Relaxed structures: F-43m YPtSb(110) on R-3m MgAl2Se4(0001)

4 cells of YPtSb(110) on 10 of MgAl2Se4(0001), with [001] along [10-10]; the film is strained by +4.3% and +2.2% in the plane and −2.4% along its normal. The learned potential PET-MAD placed the film on the substrate, for up to three pairs of terminations. DFT then relaxed up to 6 Å on each side of the interface, with the rest of the substrate held and the rest of the film rigid, and the same atoms of each slab alone.

The interface (40 Al, 20 Mg, 40 Pt, 40 Sb, 80 Se and 40 Y atoms), relaxed in r2SCAN+rVV10:
260
Lattice="0 6.7102 0 -19.3708 0 0 0 0 60.48" pbc="T T F"
Se -17.43 1.104 7.311
Se -13.556 1.104 7.311
Se -9.682 1.104 7.311
Se -5.808 1.104 7.311
Se -1.934 1.104 7.311
Se -19.367 4.459 7.311
Se -15.493 4.459 7.311
Se -11.619 4.459 7.311
Se -7.745 4.459 7.311
Se -3.871 4.459 7.311
Al -19.368 2.222 8.37
Al -15.494 2.222 8.37
Al -11.62 2.222 8.37
Al -7.746 2.222 8.37
Al -3.872 2.222 8.37
Al -17.431 5.577 8.37
Al -13.557 5.577 8.37
Al -9.683 5.577 8.37
Al -5.809 5.577 8.37
Al -1.935 5.577 8.37
Se -15.496 2.236 10.654
Se -11.622 2.236 10.654
Se -7.747 2.236 10.654
Se -3.873 2.236 10.654
Se 0.001 2.236 10.654
Se -17.433 5.591 10.654
Se -13.559 5.591 10.654
Se -9.685 5.591 10.654
Se -5.81 5.591 10.654
Se -1.936 5.591 10.654
Mg -17.434 1.118 12.088
Mg -13.56 1.118 12.088
Mg -9.685 1.118 12.088
Mg -5.811 1.118 12.088
Mg -1.937 1.118 12.088
Mg -15.497 4.473 12.088
Mg -11.623 4.473 12.088
Mg -7.748 4.473 12.088
Mg -3.874 4.473 12.088
Mg 0 4.473 12.088
Se -15.497 0 13.52
Se -11.623 0 13.52
Se -7.748 0 13.52
Se -3.874 0 13.52
Se 0 0 13.52
Se -17.434 3.355 13.52
Se -13.56 3.355 13.52
Se -9.685 3.355 13.52
Se -5.811 3.355 13.52
Se -1.937 3.355 13.52
Al -15.497 0 15.805
Al -11.623 0 15.805
Al -7.748 0 15.805
Al -3.874 0 15.805
Al 0 0 15.805
Al -17.434 3.355 15.805
Al -13.56 3.355 15.805
Al -9.685 3.355 15.805
Al -5.811 3.355 15.805
Al -1.937 3.355 15.805
Se -17.434 1.118 16.857
Se -13.56 1.118 16.857
Se -9.685 1.118 16.857
Se -5.811 1.118 16.857
Se -1.937 1.118 16.857
Se -15.497 4.473 16.857
Se -11.623 4.473 16.857
Se -7.748 4.473 16.857
Se -3.874 4.473 16.857
Se 0 4.473 16.857
Se -15.497 0 20.176
Se -11.623 0 20.176
Se -7.748 0 20.176
Se -3.874 0 20.176
Se 0 0 20.176
Se -17.434 3.355 20.176
Se -13.56 3.355 20.176
Se -9.685 3.355 20.176
Se -5.811 3.355 20.176
Se -1.937 3.355 20.176
Al -17.434 1.118 21.228
Al -13.56 1.118 21.228
Al -9.685 1.118 21.228
Al -5.811 1.118 21.228
Al -1.937 1.118 21.228
Al -15.497 4.473 21.228
Al -11.623 4.473 21.228
Al -7.748 4.473 21.228
Al -3.874 4.473 21.228
Al 0 4.473 21.228
Se -17.434 1.118 23.513
Se -13.56 1.118 23.513
Se -9.685 1.118 23.513
Se -5.811 1.118 23.513
Se -1.937 1.118 23.513
Se -15.497 4.473 23.513
Se -11.623 4.473 23.513
Se -7.748 4.473 23.513
Se -3.874 4.473 23.513
Se 0 4.473 23.513
Mg -15.497 0 24.945
Mg -11.623 0 24.945
Mg -7.748 0 24.945
Mg -3.874 0 24.945
Mg 0 0 24.945
Mg -17.434 3.355 24.945
Mg -13.56 3.355 24.945
Mg -9.685 3.355 24.945
Mg -5.811 3.355 24.945
Mg -1.937 3.355 24.945
Se -17.436 5.571 26.329
Se -13.556 5.581 26.321
Se -9.682 5.607 26.324
Se -5.813 5.614 26.328
Se -1.942 5.591 26.318
Se -11.615 2.232 26.436
Se -7.747 2.249 26.43
Se -3.881 2.24 26.427
Se -15.495 2.217 26.51
Se -0.005 2.22 26.477
Al -17.45 5.392 28.601
Al -13.52 5.485 28.594
Al -1.979 5.565 28.59
Al -9.664 5.677 28.595
Al -5.827 5.715 28.598
Al -11.596 2.244 28.733
Al -7.746 2.32 28.724
Al -3.897 2.282 28.722
Al -15.484 2.15 28.825
Al -0.03 2.175 28.784
Se -3.865 0.008 29.726
Se -7.756 0.065 29.746
Se -9.675 3.491 29.706
Se -5.818 3.519 29.69
Se -19.36 6.539 29.686
Se -15.506 6.486 29.672
Se -11.638 6.658 29.713
Se -13.51 3.343 29.81
Se -1.978 3.404 29.761
Se -17.458 3.271 29.872
Y -0.672 5.144 32.642
Y -15.195 5.169 32.642
Sb -5.527 1.746 32.712
Sb -10.324 1.767 32.724
Y -10.351 5.077 32.662
Y -5.511 5.052 32.678
Sb -15.189 1.848 32.759
Sb -0.689 1.824 32.754
Pt -17.617 3.548 32.796
Pt -7.927 3.441 32.936
Pt -12.776 3.507 32.851
Pt -3.097 3.476 32.897
Y -17.62 1.717 34.916
Y -12.767 1.699 34.929
Y -3.095 1.681 34.944
Sb -17.618 5.146 34.923
Sb -12.776 5.146 34.934
Sb -3.085 5.146 34.944
Pt -15.204 0.007 34.969
Pt -0.653 0 34.963
Y -7.93 1.663 34.959
Sb -7.934 5.142 34.951
Pt -10.366 6.703 34.954
Pt -5.504 6.703 34.954
Sb -15.196 1.738 37.209
Sb -10.353 1.738 37.209
Sb -5.511 1.738 37.209
Sb -0.668 1.738 37.209
Pt -17.616 3.417 37.209
Pt -12.774 3.417 37.209
Pt -7.931 3.417 37.209
Pt -3.088 3.417 37.209
Y -15.195 5.037 37.209
Y -10.353 5.037 37.209
Y -5.51 5.037 37.209
Y -0.667 5.037 37.209
Pt -15.195 0.062 39.474
Pt -10.352 0.062 39.474
Pt -5.51 0.062 39.474
Pt -0.667 0.062 39.474
Y -17.617 1.682 39.474
Y -12.774 1.682 39.474
Y -7.931 1.682 39.474
Y -3.089 1.682 39.474
Sb -17.617 5.093 39.474
Sb -12.775 5.093 39.474
Sb -7.932 5.093 39.474
Sb -3.089 5.093 39.474
Sb -15.196 1.738 41.739
Sb -10.353 1.738 41.739
Sb -5.511 1.738 41.739
Sb -0.668 1.738 41.739
Pt -17.616 3.417 41.739
Pt -12.774 3.417 41.739
Pt -7.931 3.417 41.739
Pt -3.088 3.417 41.739
Y -15.195 5.037 41.739
Y -10.353 5.037 41.739
Y -5.51 5.037 41.739
Y -0.667 5.037 41.739
Pt -15.195 0.062 44.005
Pt -10.352 0.062 44.005
Pt -5.51 0.062 44.005
Pt -0.667 0.062 44.005
Y -17.617 1.682 44.005
Y -12.774 1.682 44.005
Y -7.931 1.682 44.005
Y -3.089 1.682 44.005
Sb -17.617 5.093 44.005
Sb -12.775 5.093 44.005
Sb -7.932 5.093 44.005
Sb -3.089 5.093 44.005
Sb -15.196 1.738 46.27
Sb -10.353 1.738 46.27
Sb -5.511 1.738 46.27
Sb -0.668 1.738 46.27
Pt -17.616 3.417 46.27
Pt -12.774 3.417 46.27
Pt -7.931 3.417 46.27
Pt -3.088 3.417 46.27
Y -15.195 5.037 46.27
Y -10.353 5.037 46.27
Y -5.51 5.037 46.27
Y -0.667 5.037 46.27
Pt -15.195 0.062 48.535
Pt -10.352 0.062 48.535
Pt -5.51 0.062 48.535
Pt -0.667 0.062 48.535
Y -17.617 1.682 48.535
Y -12.774 1.682 48.535
Y -7.931 1.682 48.535
Y -3.089 1.682 48.535
Sb -17.617 5.093 48.535
Sb -12.775 5.093 48.535
Sb -7.932 5.093 48.535
Sb -3.089 5.093 48.535
Sb -15.195 1.763 50.777
Sb -10.352 1.763 50.777
Sb -5.51 1.763 50.777
Sb -0.667 1.763 50.777
Pt -17.623 3.379 50.809
Pt -12.78 3.379 50.809
Pt -7.938 3.379 50.809
Pt -3.095 3.379 50.809
Y -15.197 5.008 50.8
Y -10.354 5.008 50.8
Y -5.512 5.008 50.8
Y -0.669 5.008 50.8
Pt -15.192 0.04 52.84
Pt -10.349 0.04 52.84
Pt -5.507 0.04 52.84
Pt -0.664 0.04 52.84
Y -17.613 1.662 53.006
Y -12.771 1.662 53.006
Y -7.928 1.662 53.006
Y -3.085 1.662 53.006
Sb -17.619 5.109 53.124
Sb -12.777 5.109 53.124
Sb -7.934 5.109 53.124
Sb -3.091 5.109 53.124

The strained slab of F-43m YPtSb(110) alone (40 Pt, 40 Sb and 40 Y atoms), relaxed in r2SCAN+rVV10:
120
Lattice="0 6.7102 0 -19.3708 0 0 0 0 33.6" pbc="T T F"
Sb -15.197 1.736 6.523
Sb -10.354 1.736 6.523
Sb -5.511 1.736 6.523
Sb -0.668 1.736 6.523
Y -15.197 5.026 6.667
Y -10.354 5.026 6.667
Y -5.511 5.027 6.667
Y -0.669 5.026 6.667
Pt -17.619 3.448 6.847
Pt -12.776 3.449 6.847
Pt -7.932 3.449 6.847
Pt -3.091 3.449 6.847
Y -17.618 1.668 8.854
Y -12.775 1.668 8.854
Y -7.932 1.668 8.854
Y -3.09 1.668 8.854
Sb -17.618 5.134 8.884
Sb -12.775 5.134 8.884
Sb -7.932 5.134 8.884
Sb -3.09 5.134 8.884
Pt -15.197 6.705 8.892
Pt -10.354 6.705 8.892
Pt -5.511 6.706 8.892
Pt -0.669 6.706 8.892
Sb -15.197 1.735 11.14
Sb -10.354 1.735 11.14
Sb -5.511 1.735 11.14
Sb -0.668 1.735 11.14
Pt -17.617 3.414 11.14
Pt -12.774 3.414 11.14
Pt -7.931 3.414 11.14
Pt -3.088 3.414 11.14
Y -15.196 5.034 11.14
Y -10.353 5.034 11.14
Y -5.51 5.034 11.14
Y -0.668 5.034 11.14
Pt -15.195 0.059 13.405
Pt -10.353 0.059 13.405
Pt -5.51 0.059 13.405
Pt -0.667 0.059 13.405
Y -17.617 1.679 13.405
Y -12.774 1.679 13.405
Y -7.932 1.679 13.405
Y -3.089 1.679 13.405
Sb -17.618 5.09 13.405
Sb -12.775 5.09 13.405
Sb -7.933 5.09 13.405
Sb -3.09 5.09 13.405
Sb -15.197 1.735 15.67
Sb -10.354 1.735 15.67
Sb -5.511 1.735 15.67
Sb -0.668 1.735 15.67
Pt -17.617 3.414 15.67
Pt -12.774 3.414 15.67
Pt -7.931 3.414 15.67
Pt -3.088 3.414 15.67
Y -15.196 5.034 15.67
Y -10.353 5.034 15.67
Y -5.51 5.034 15.67
Y -0.668 5.034 15.67
Pt -15.195 0.059 17.936
Pt -10.353 0.059 17.936
Pt -5.51 0.059 17.936
Pt -0.667 0.059 17.936
Y -17.617 1.679 17.935
Y -12.774 1.679 17.935
Y -7.932 1.679 17.935
Y -3.089 1.679 17.935
Sb -17.618 5.09 17.936
Sb -12.775 5.09 17.936
Sb -7.933 5.09 17.936
Sb -3.09 5.09 17.936
Sb -15.197 1.735 20.201
Sb -10.354 1.735 20.201
Sb -5.511 1.735 20.201
Sb -0.668 1.735 20.201
Pt -17.617 3.414 20.201
Pt -12.774 3.414 20.201
Pt -7.931 3.414 20.201
Pt -3.088 3.414 20.201
Y -15.196 5.034 20.201
Y -10.353 5.034 20.201
Y -5.51 5.034 20.201
Y -0.668 5.034 20.201
Pt -15.195 0.059 22.466
Pt -10.353 0.059 22.466
Pt -5.51 0.059 22.466
Pt -0.667 0.059 22.466
Y -17.617 1.679 22.466
Y -12.774 1.679 22.466
Y -7.932 1.679 22.466
Y -3.089 1.679 22.466
Sb -17.618 5.09 22.466
Sb -12.775 5.09 22.466
Sb -7.933 5.09 22.466
Sb -3.09 5.09 22.466
Sb -15.195 1.76 24.708
Sb -10.353 1.76 24.708
Sb -5.51 1.76 24.708
Sb -0.667 1.76 24.708
Pt -17.623 3.376 24.739
Pt -12.781 3.376 24.739
Pt -7.938 3.376 24.739
Pt -3.095 3.376 24.739
Y -15.197 5.005 24.73
Y -10.355 5.005 24.73
Y -5.512 5.005 24.73
Y -0.669 5.005 24.73
Pt -15.192 0.037 26.771
Pt -10.35 0.037 26.771
Pt -5.507 0.037 26.771
Pt -0.664 0.037 26.771
Y -17.614 1.66 26.937
Y -12.771 1.66 26.937
Y -7.928 1.66 26.937
Y -3.086 1.66 26.937
Sb -17.62 5.107 27.055
Sb -12.777 5.107 27.055
Sb -7.934 5.107 27.055
Sb -3.091 5.107 27.055
